Relaxed crystal structures

Cu2ZnSiTe2S2 (P1), relaxed in r2SCAN:
{"group": "P1", "cell": {"a": 5.632, "b": 5.605, "c": 6.882, "alpha": 64.69, "beta": 65.89, "gamma": 90.02}, "sites": [["Cu", "1a", 0.042, 0, 0], ["Cu", "1a", 0.7501, 0.1924, 0.5007], ["Zn", "1a", 0.2502, 0.7921, 0.499], ["Si", "1a", 0.4626, 0.4992, -0.0001], ["Te", "1a", 0.6213, 0.6105, 0.2519], ["Te", "1a", 0.86, 0.3723, 0.7485], ["S", "1a", 0.1342, 0.1458, 0.2339], ["S", "1a", 0.3742, 0.857, 0.7661]]}
